Relaxed structures from a DFT study of a free-standing (001) film of 3 cation layers cut from α-PbO2-type (Pbcn) TiO2; indexed on a 4.5 × 5.5 × 4.9 Å cell, bare

They can include metastable forms, forms that only their symmetry keeps from distorting, and reference structures, such as a clean host or a free molecule. Many lattices were held, and may come from another functional. Learned potentials proposed many of the starting structures, and made any amorphous part.

A film (12 O and 6 Ti atoms), relaxed in r2SCAN+rVV10:
18
Lattice="4.5346 0 0 0 5.4975 0 0 0 20.4" pbc="T T F"
O 3.43 2.178 6.994
O 3.297 4.928 6.999
Ti 4.315 0.852 7.797
Ti 2.418 3.597 7.795
O 1.253 1.952 8.52
O 0.938 4.701 8.518
O 3.471 0.619 9.424
O 3.262 3.366 9.422
Ti 2.233 1.801 10.203
Ti 4.5 4.55 10.197
O 0.995 0.617 10.978
O 1.203 3.367 10.976
O 3.205 1.952 11.882
O 3.521 4.701 11.88
Ti 0.152 0.845 12.605
Ti 2.047 3.598 12.602
O 1.029 2.178 13.401
O 1.163 4.926 13.406
